Relaxed surfaces of C2SO4F4 (P21/c)

Miller indices refer to the conventional cell with roughly a = 11.0 Å, b = 6.5 Å, c = 8.9 Å, beta = 104.8°. A slab's termination, or an adsorbate's site, needn't be the most stable one. Unless it was free, the lattice is the bulk crystal's, which may come from another functional.

A (20-1) slab (24 C, 48 F, 48 O and 12 S atoms), relaxed in r2SCAN+rVV10:
132
Lattice="6.29 0 0 0 17.5736 0 0 0 32.4256" pbc="T T F"
F 5.644 12.016 6.786
F 5.158 9.941 7.185
C 5.463 11.108 7.73
O 1.801 10.54 7.792
F 4.509 11.492 8.557
S 0.749 10.855 8.69
O 0.844 12.456 9.09
O 3.556 16.219 9.264
F 3.831 8.551 9.359
F 4.582 14.257 9.422
F 4.318 6.461 9.677
C 4.435 15.551 9.677
O 0.444 10.088 9.845
O 5.876 0.761 9.94
C 1.743 12.808 10.041
O 1.399 7.034 10.349
C 4.025 7.608 10.269
F 1.572 14.087 10.268
O 5.478 15.909 10.453
O 2.557 12.121 10.552
S 5.504 17.478 11.006
F 4.989 7.96 11.096
S 2.461 7.332 11.24
F 1.71 16.757 11.317
O 2.386 8.919 11.682
O 5.742 12.653 11.71
O 4.385 0.131 11.848
F 5.636 5.098 11.915
F 4.782 10.679 12.004
C 0.704 17.144 12.071
F 5.173 3 12.212
C 4.923 11.966 12.218
O 2.777 6.541 12.378
O 3.616 14.712 12.411
C 1.421 9.276 12.556
F 0.995 0.716 12.675
C 5.465 4.144 12.814
F 1.56 10.561 12.777
O 1.811 3.6 12.855
O 0.588 8.587 13.036
F 0.417 16.216 12.969
O 3.977 12.325 13.109
S 3.906 13.913 13.55
F 4.511 4.472 13.661
F 1.372 13.304 13.653
S 0.754 3.867 13.761
O 0.812 5.446 14.236
O 3.712 9.18 14.297
F 3.745 1.568 14.415
C 2.324 13.65 14.498
O 4.959 14.198 14.457
F 4.676 7.205 14.571
C 4.546 8.493 14.778
F 4.27 17.063 14.763
O 0.459 3.046 14.883
O 5.963 11.225 14.929
C 1.78 5.798 15.107
F 2.03 14.809 15.071
C 3.98 0.65 15.335
F 1.641 7.082 15.339
F 2.496 12.715 15.415
O 1.362 0.045 15.518
O 2.615 5.108 15.582
O 5.524 8.858 15.633
F 4.965 1.027 16.125
S 5.599 10.447 16.062
F 1.82 9.789 16.301
S 2.454 0.368 16.364
O 2.379 1.958 16.792
O 5.76 5.708 16.844
O 4.507 10.77 16.908
F 5.641 15.674 17.011
F 4.786 3.734 17.086
C 0.835 10.166 17.09
C 4.925 5.018 17.318
F 5.175 13.581 17.355
O 3.604 7.77 17.542
O 2.818 17.165 17.497
C 1.401 2.323 17.647
F 1.125 11.327 17.663
F 1.531 3.611 17.855
C 5.469 14.74 17.928
F 0.6 9.248 18.01
O 1.814 14.191 17.969
O 0.567 1.636 18.129
O 3.957 5.37 18.19
S 3.899 6.949 18.665
F 1.366 6.344 18.764
F 4.517 15.086 18.772
S 0.761 14.476 18.875
O 0.832 16.065 19.317
O 3.733 2.229 19.389
F 3.562 12.173 19.456
F 4.705 0.255 19.649
C 2.32 6.672 19.612
O 4.956 7.215 19.571
F 4.14 10.1 19.75
C 4.566 1.54 19.87
O 5.922 4.275 20.048
O 0.471 13.678 20.015
F 2.028 7.816 20.213
C 1.778 16.423 20.208
F 1.637 0.136 20.422
C 3.849 11.245 20.355
F 2.491 5.717 20.511
O 1.24 10.685 20.578
O 5.531 1.897 20.744
O 2.597 15.736 20.716
F 4.855 11.632 21.109
S 5.606 3.484 21.185
F 1.844 2.856 21.33
S 2.359 10.911 21.42
O 5.702 16.268 21.873
O 2.333 12.48 21.973
O 4.544 3.782 22.077
C 0.88 3.207 22.156
F 4.717 14.303 22.158
C 4.888 15.581 22.385
O 2.731 10.054 22.486
O 3.589 0.728 22.581
F 1.173 4.354 22.749
C 1.29 12.839 22.748
F 1.437 14.132 23.003
F 0.686 2.265 23.067
O 0.411 12.171 23.161
O 3.989 15.934 23.335
S 3.894 17.534 23.736
F 1.363 16.897 23.868
O 4.946 0.276 24.634
C 2.318 17.281 24.696
F 2.013 0.875 25.241
F 2.499 16.374 25.64

A (210) slab (24 C, 48 F, 48 O and 12 S atoms), relaxed in r2SCAN+rVV10:
132
Lattice="8.6092 0 0 -3.0277 16.3008 0 0 0 30.2091" pbc="T T F"
F 3.74 2.078 6.771
F 5.642 2.166 7.809
C 4.382 2.555 7.828
F 4.31 3.877 7.838
O 8.22 0.641 9.017
S 3.522 1.866 9.328
O 3.71 0.461 9.361
O 2.251 2.49 9.445
F 5.844 5.378 9.815
F 1.411 5.241 9.948
O -1.065 6.794 9.986
F 2.368 9.845 10.162
F 5.064 14.186 10.3
S 7.891 0.454 10.384
O 4.583 2.605 10.35
C 6.738 6.084 10.472
C 2.379 5.71 10.697
O 2.245 7.055 10.718
O 7.844 3.313 10.762
F 0.733 13.474 10.835
F -1.68 15.179 10.791
O 6.563 0.529 10.887
O 4.552 7.978 10.984
C 5.623 15.167 10.995
O 3.216 5.059 11.222
O 0.277 1.368 11.326
C 0.05 2.7 11.361
C 2.373 9.495 11.437
C 4.386 2.424 11.674
S 3.307 7.899 11.666
O 6.535 5.835 11.791
F 1.141 9.352 11.88
F 2.623 13.692 11.877
C 1.336 14.001 11.893
F 1.174 15.308 11.91
O 3.551 1.77 12.198
F 0.923 3.215 12.195
F 3.021 10.405 12.153
F 5.311 3.112 12.299
F 5.355 15.028 12.278
O 0.246 6.136 12.702
S -1.084 6.622 12.844
O -1.408 8.002 12.867
O 3.178 7.5 13.02
O 5.235 12.138 13.102
O 0.744 11.859 13.401
S 0.521 13.26 13.394
O -0.765 13.846 13.54
F 1.527 0.348 13.867
F 5.837 0.386 13.85
O 7.578 1.752 13.941
F 2.661 4.783 13.903
F 6.99 4.487 14.252
C 6.756 5.783 14.318
F 5.457 6.019 14.348
F 5.072 9.323 14.337
O 1.579 14.004 14.413
C 6.752 1.091 14.471
S 4.915 11.893 14.463
C 2.432 0.828 14.684
F -1.635 10.289 14.747
O 2.216 2.157 14.774
F 0.799 8.621 14.815
C 5.681 10.288 15.012
O 3.588 11.949 14.973
O 4.871 14.732 14.977
O 3.264 0.19 15.232
O 4.547 2.973 15.236
C 2.454 4.635 15.197
F 7.336 6.301 15.394
O 5.919 12.765 15.435
F 1.161 4.634 15.462
C 5.703 14.094 15.525
S 3.22 3.03 15.746
C 1.383 13.831 15.739
O 6.556 0.919 15.796
F 3.064 5.599 15.872
F 2.679 8.904 15.861
C 1.379 9.139 15.891
F 1.145 10.435 15.957
F 5.475 10.139 16.306
O 0.557 13.17 16.268
F -2 14.575 16.342
F 2.298 14.537 16.359
O 0.291 1.076 16.669
S 7.614 1.662 16.815
O 7.391 3.063 16.808
O 2.901 2.784 17.107
O 4.958 7.423 17.189
O 0.934 6.92 17.342
S 0.61 8.301 17.365
O -0.72 8.786 17.507
F 2.824 11.811 17.91
F -0.248 16.195 17.931
F -1.397 11.708 18.014
O 4.584 13.153 18.012
F 5.114 4.517 18.056
C 6.8 0.921 18.316
F 5.513 1.231 18.332
F 6.994 5.57 18.329
F 3.933 15.915 18.299
O 1.6 9.087 18.418
S 4.828 7.023 18.544
C 3.749 12.499 18.535
C 5.762 5.428 18.772
C -0.523 12.223 18.848
O -0.751 13.554 18.883
O 4.919 9.863 18.988
O 3.583 6.944 19.225
C -0.515 16.056 19.214
O 1.572 14.393 19.322
F 7.402 1.448 19.374
O 0.292 11.609 19.447
F -1.822 16.045 19.418
O 5.891 7.867 19.491
C 5.756 9.212 19.512
C 1.397 8.838 19.738
S 0.244 14.469 19.826
F 3.071 0.737 19.909
O 3.552 12.318 19.859
F 5.768 5.077 20.047
O 0.591 8.129 20.223
F 6.724 9.681 20.261
F 2.291 9.545 20.395
O 5.884 12.432 20.764
O 4.425 14.462 20.848
S 4.613 13.057 20.881
O -0.085 14.282 21.192
F 3.825 11.045 22.371
C 3.753 12.367 22.381
F 2.493 12.757 22.4
F 4.396 12.845 23.438

A (30-2) slab (32 C, 64 F, 64 O and 16 S atoms), relaxed in r2SCAN+rVV10:
176
Lattice="6.29 0 0 0 28.6491 0 0 0 28.234" pbc="T T F"
F 5.609 11.667 6.759
F 3.826 25.992 6.759
F 5.1 9.714 7.551
F 4.335 24.039 7.551
C 5.411 10.962 7.86
C 4.024 25.287 7.86
O 1.747 10.41 8.056
O 1.398 24.734 8.056
O 5.928 1.985 8.476
O 3.507 16.31 8.476
F 4.454 11.509 8.587
F 4.981 25.833 8.587
O 3.652 4.19 8.782
O 5.783 18.514 8.782
S 0.688 10.893 8.866
S 2.457 25.218 8.866
F 4.901 0.081 8.971
C 5.052 1.398 9.003
O 0.784 12.542 8.953
F 4.534 14.406 8.971
C 4.383 15.722 9.003
O 2.361 26.866 8.953
O 4.017 1.886 9.716
O 5.418 16.21 9.716
F 1.632 0.043 9.796
C 1.681 13.068 9.82
F 1.513 14.367 9.796
C 1.464 27.393 9.82
F 3.79 8.799 9.948
F 5.645 23.124 9.948
S 3.995 3.526 9.987
S 5.44 17.851 9.987
O 0.37 10.365 10.145
O 2.775 24.689 10.145
F 1.487 2.885 10.362
F 1.658 17.21 10.362
O 2.492 12.491 10.457
O 0.653 26.815 10.457
F 4.259 6.789 10.615
F 5.176 21.113 10.615
O 5.1 3.888 10.801
O 4.335 18.213 10.801
C 3.965 8.021 11.003
C 5.47 22.345 11.003
C 2.479 3.392 11.06
O 1.328 7.493 11.143
C 0.666 17.717 11.06
O 1.817 21.817 11.143
F 2.186 4.628 11.448
F 0.959 18.952 11.448
O 5.678 13.229 11.495
O 3.757 27.553 11.495
O 5.928 1.035 11.804
F 4.92 8.498 11.776
O 3.507 15.359 11.804
F 4.515 22.822 11.776
S 2.387 7.916 11.986
S 0.758 22.241 11.986
F 2.737 2.635 12.114
C 4.863 12.641 12.121
F 0.408 16.96 12.114
C 4.572 26.966 12.121
O 2.326 9.556 12.169
F 4.734 11.336 12.152
O 0.819 23.88 12.169
F 4.701 25.66 12.152
O 3.913 13.151 12.93
O 5.522 27.475 12.93
C 1.358 10.057 12.963
F 1.494 11.362 12.962
C 1.787 24.381 12.963
F 1.651 25.686 12.962
S 5.609 0.468 13.068
F 5.606 5.798 13.091
S 3.826 14.793 13.068
F 3.829 20.123 13.091
O 2.684 7.311 13.237
O 0.461 21.635 13.237
F 1.301 14.194 13.327
F 1.844 28.519 13.327
O 0.523 9.461 13.553
O 2.622 23.785 13.553
F 5.113 3.804 13.795
F 4.322 18.128 13.795
O 4.545 0.931 13.884
O 4.89 15.255 13.884
C 0.881 0.368 14.077
C 2.264 14.693 14.077
C 5.409 5.044 14.157
C 4.026 19.368 14.157
F 1.177 1.609 14.439
O 1.745 4.481 14.35
F 1.968 15.933 14.439
O 1.4 18.806 14.35
O 3.668 10.276 14.681
O 5.767 24.6 14.681
F 4.446 5.542 14.907
F 4.989 19.867 14.907
O 5.829 12.426 14.997
O 3.606 26.751 14.997
F 2.461 13.939 15.143
F 0.684 28.263 15.143
S 0.681 4.944 15.166
S 2.464 19.269 15.166
O 0.768 6.586 15.304
F 4.639 8.375 15.272
C 4.503 9.68 15.271
O 2.377 20.911 15.304
F 4.796 22.699 15.272
C 4.932 24.005 15.271
F 3.553 2.777 16.12
C 1.718 7.095 16.113
F 1.589 8.401 16.082
O 5.471 10.181 16.065
F 5.882 17.102 16.12
C 1.427 21.42 16.113
F 1.556 22.726 16.082
O 3.964 24.505 16.065
S 5.532 11.82 16.248
S 3.903 26.145 16.248
O 0.362 4.377 16.43
O 2.783 18.702 16.43
F 1.775 11.239 16.458
F 1.37 25.563 16.458
O 2.533 6.508 16.739
O 0.612 20.832 16.739
F 4.104 0.784 16.787
F 5.331 15.109 16.787
O 4.473 12.244 17.091
O 4.962 26.569 17.091
C 3.811 2.02 17.174
C 0.82 11.716 17.231
C 5.624 16.345 17.174
C 2.325 26.04 17.231
O 1.19 1.524 17.433
O 1.955 15.849 17.433
F 1.114 12.948 17.619
F 2.031 27.272 17.619
O 5.637 7.246 17.777
O 3.798 21.57 17.777
F 4.803 2.527 17.872
F 4.632 16.852 17.872
O 3.515 9.372 18.089
O 5.92 23.697 18.089
S 2.295 1.886 18.247
S 0.85 16.21 18.247
F 0.645 10.937 18.286
F 2.5 25.262 18.286
F 4.658 5.369 18.438
C 4.826 6.669 18.414
F 4.777 19.694 18.438
C 4.609 20.993 18.414
O 2.273 3.526 18.518
O 0.872 17.851 18.518
C 1.238 4.014 19.231
C 1.907 18.339 19.231
F 1.389 5.331 19.263
O 3.929 7.195 19.281
F 1.756 19.655 19.263
O 5.506 21.519 19.281
S 3.833 8.844 19.368
S 5.602 23.168 19.368
O 2.638 1.222 19.452
O 0.507 15.547 19.452
F 1.309 8.228 19.647
F 1.836 22.552 19.647
O 0.362 3.427 19.758
O 2.783 17.751 19.758
O 4.892 9.327 20.178
O 4.543 23.651 20.178
C 2.266 8.774 20.374
C 0.879 23.099 20.374
F 1.955 10.022 20.683
F 1.19 24.347 20.683
F 2.464 8.069 21.475
F 0.681 22.394 21.475

A (21-2) slab (32 C, 64 F, 64 O and 16 S atoms), relaxed in r2SCAN+rVV10:
176
Lattice="11.7733 0 0 -4.0814 14.6873 0 0 0 30.4022" pbc="T T F"
F 5.42 4.019 6.839
F 5.076 2.038 7.651
F 7.072 2.887 7.668
C 5.779 3.154 7.77
O 0.282 0.062 9.024
O 4.084 12.177 9.032
F 7.23 0.381 9.138
O 3.914 4.151 9.184
O 0.39 7.316 9.329
S 5.519 3.883 9.463
O 6.201 5.123 9.539
F -3.077 11.909 9.452
F 1.937 4.672 9.818
F -0.147 11.919 9.816
O 1.818 12.761 9.918
F 5.329 9.456 10.038
C 1.113 11.606 10.004
C 3.174 4.597 10.232
O 1.532 10.515 10.178
S 3.446 12.677 10.196
O -1.755 9.353 10.257
C 3.612 14.531 10.257
F 8.985 0.107 10.382
O 5.663 2.84 10.417
C 0.826 7.67 10.365
F 6.773 12.238 10.398
S -3.515 14.335 10.351
O 2.497 1.817 10.479
C 8.077 12.483 10.465
O -1.867 14.245 10.548
C 2.901 0.714 10.617
F 2.097 7.602 10.717
F 4.158 0.395 10.844
F 4.991 7.455 10.803
F 6.996 8.288 10.787
C 5.706 8.557 10.931
F 7.027 0.3 11.297
O 3.564 4.894 11.308
O 9.682 7.112 11.314
S -1.468 8.385 11.256
O 0.163 8.209 11.414
O -0.016 0.234 11.504
O 3.686 12.178 11.504
F -3.21 12.05 11.613
O 8.163 2.853 12.341
O 0.406 5.418 12.276
F 7.238 5.74 12.386
O 3.871 9.439 12.428
S 5.492 9.245 12.646
O 0.512 12.754 12.572
O 6.127 10.511 12.717
F 1.091 2.608 12.769
C -1.603 9.212 12.915
F -0.921 10.343 12.893
F 3.953 2.614 13.112
F 8.881 9.464 13.111
F 1.914 10.018 13.077
C 5.213 2.312 13.316
O 5.91 3.464 13.263
F 5.242 14.645 13.327
O 2.446 0.075 13.459
O 5.629 1.219 13.497
S 7.542 3.382 13.502
C 7.697 5.237 13.517
C 3.166 9.946 13.461
F 10.875 2.927 13.571
S 0.6 5.021 13.626
O 2.542 7.146 13.637
O 5.72 8.204 13.587
C 0.917 13.081 13.635
C 0.394 3.175 13.732
F 8.984 5.511 13.658
O 2.218 4.915 13.941
C 2.934 6.056 13.875
F -1.146 8.417 13.866
F 2.17 13.014 14.017
F 4.182 5.743 14.137
F 6.97 13.586 14.109
F 4.995 12.701 14.258
C 5.676 13.829 14.272
F 7.014 5.707 14.544
O 3.575 10.284 14.519
O -2.06 12.518 14.472
S -1.411 13.779 14.461
O -0.056 5.633 14.725
O 0.211 13.573 14.674
O 7.805 2.905 14.815
F 0.799 2.741 14.913
F 7.364 10.985 15.489
O 0.358 10.821 15.587
O 7.951 0.153 15.728
O 8.219 8.093 15.677
O 10.223 1.207 15.93
O 4.588 3.442 15.883
F 1.148 8.019 15.858
S 5.492 14.634 15.941
F 3.168 1.025 16.144
C -1.595 14.584 16.13
F 1.193 0.14 16.293
F 3.981 7.983 16.265
F 5.993 0.711 16.385
F 9.308 5.309 16.536
C 5.229 7.67 16.527
O 5.944 8.811 16.461
F -0.821 8.215 16.744
C 7.769 10.551 16.67
C 7.246 0.644 16.767
O 2.443 5.522 16.815
O 5.621 6.579 16.765
S 7.562 8.704 16.776
F -2.712 10.799 16.831
C 4.997 3.779 16.941
C 0.466 8.488 16.885
S 0.621 10.344 16.9
O 2.534 12.507 16.905
O 5.717 13.65 16.943
O 2.253 10.261 17.139
C 2.95 11.414 17.086
F -1.161 13.769 17.075
F 6.248 3.708 17.325
F -0.718 4.262 17.291
F 4.21 11.112 17.29
F 9.084 3.383 17.509
C 9.766 4.513 17.487
F 7.072 11.118 17.634
O 2.035 3.214 17.686
O 7.651 0.972 17.83
S 2.671 4.481 17.756
O 4.292 4.287 17.974
F 0.925 7.986 18.016
O 7.757 8.308 18.126
O 0 10.872 18.061
F -0.4 1.675 18.789
O 4.477 1.547 18.898
O -3.595 13.492 18.898
O 8 5.517 18.989
S 9.631 5.341 19.147
O -1.519 6.614 19.088
O 4.598 8.832 19.094
F 1.135 13.425 19.106
C 2.457 5.168 19.471
F 1.167 5.438 19.615
F 3.172 6.271 19.599
F 4.004 13.33 19.559
F 6.066 6.123 19.685
C 5.261 13.012 19.786
C 0.086 1.243 19.937
O 5.665 11.909 19.923
O 5.949 14.168 19.855
F 1.39 1.488 20.004
C 7.337 6.056 20.037
O 2.5 10.885 19.985
F -0.822 13.619 20.02
O 9.918 4.372 20.145
C 0.47 13.882 20.145
S 7.597 14.078 20.051
S 4.717 1.049 20.207
O 6.631 3.21 20.224
C 4.989 9.129 20.17
C 7.05 2.12 20.398
F 2.834 4.27 20.364
O 6.345 0.965 20.484
F 8.31 1.806 20.586
F 6.226 9.054 20.584
F 11.24 1.816 20.95
O 1.962 8.603 20.863
S 2.644 9.843 20.939
O 7.773 6.41 21.073
O 4.249 9.575 21.218
F 0.933 13.345 21.264
O 4.079 1.548 21.37
O 7.881 13.664 21.378
C 2.384 10.572 22.632
F 1.091 10.839 22.734
F 3.087 11.687 22.751
F 2.742 9.706 23.563

A (010) slab (16 C, 32 F, 32 O and 8 S atoms), relaxed in r2SCAN+rVV10:
88
Lattice="8.6092 0 0 -3.0277 10.3662 0 0 0 29.7734" pbc="T T F"
F 5.384 2.896 6.832
F 6.117 4.787 7.603
C 5.449 3.678 7.894
F 4.235 3.98 8.317
O 7.606 2.306 8.718
O 1.992 0.942 9.041
S 6.402 2.835 9.255
O 5.298 1.608 9.363
C 1.182 0.827 9.89
F 4.459 7.546 9.939
F -2.704 10.201 10
O 1.489 3.959 10.08
F 1.417 10.259 10.316
C 5.433 0.75 10.399
O 6.346 3.651 10.414
F 3.937 5.61 10.77
O 0.938 1.666 10.929
S 1.891 3.003 11.047
C 4.533 6.772 11.01
O 6.283 0.737 11.221
O 3.246 2.613 11.242
F 5.791 6.576 11.348
O 2.337 7.989 11.958
O -0.753 9.673 12.241
S 3.604 7.547 12.425
O 4.634 8.831 12.49
F -0.124 3.611 12.623
C 1.183 3.454 12.709
O -0.382 6.619 13.014
F 5.648 2.688 13.141
F 1.76 4.592 13.07
C 0.076 9.714 13.084
F 3.972 0.319 13.244
F 8.363 0.299 13.345
C 4.403 9.75 13.454
F 1.48 2.5 13.57
O 3.774 6.727 13.57
F 6.036 4.696 13.864
O 0.327 8.796 14.043
C 5.45 3.535 14.132
S -0.674 7.486 14.096
F 4.158 3.715 14.336
O 3.539 9.751 14.261
O -1.991 7.912 14.426
O 7.572 2.454 15.348
F 1.423 6.651 15.438
O 2.043 0.615 15.512
C 0.132 6.831 15.642
O 5.255 1.57 15.73
S 6.256 2.88 15.677
F -0.454 5.67 15.909
O 1.808 3.639 16.203
F 4.102 7.867 16.203
C 1.178 0.616 16.319
F -2.782 10.067 16.429
F 1.61 10.047 16.529
F -0.066 7.678 16.632
C 5.505 0.653 16.689
F 3.821 5.774 16.703
O 5.963 3.748 16.76
C 4.398 6.912 17.064
F 5.706 6.755 17.151
O 0.947 1.535 17.283
S 1.978 2.82 17.349
O 6.334 0.693 17.532
O 3.245 2.377 17.815
F -0.21 3.791 18.425
O 2.336 7.753 18.531
O -0.702 9.629 18.552
S 3.691 7.363 18.726
C 1.049 3.595 18.763
O 4.643 8.701 18.845
F 1.645 4.756 19.004
O -0.765 6.716 19.359
C 0.149 9.617 19.374
F 4.164 0.107 19.457
O 4.092 6.407 19.693
F 8.285 0.165 19.773
F 1.122 2.821 19.834
C 4.399 9.54 19.883
O 0.283 8.759 20.41
S -0.82 7.531 20.518
O 3.59 9.425 20.733
O -2.024 8.06 21.055
F 1.346 6.386 21.456
C 0.133 6.688 21.879
F -0.536 5.579 22.17
F 0.197 7.47 22.941
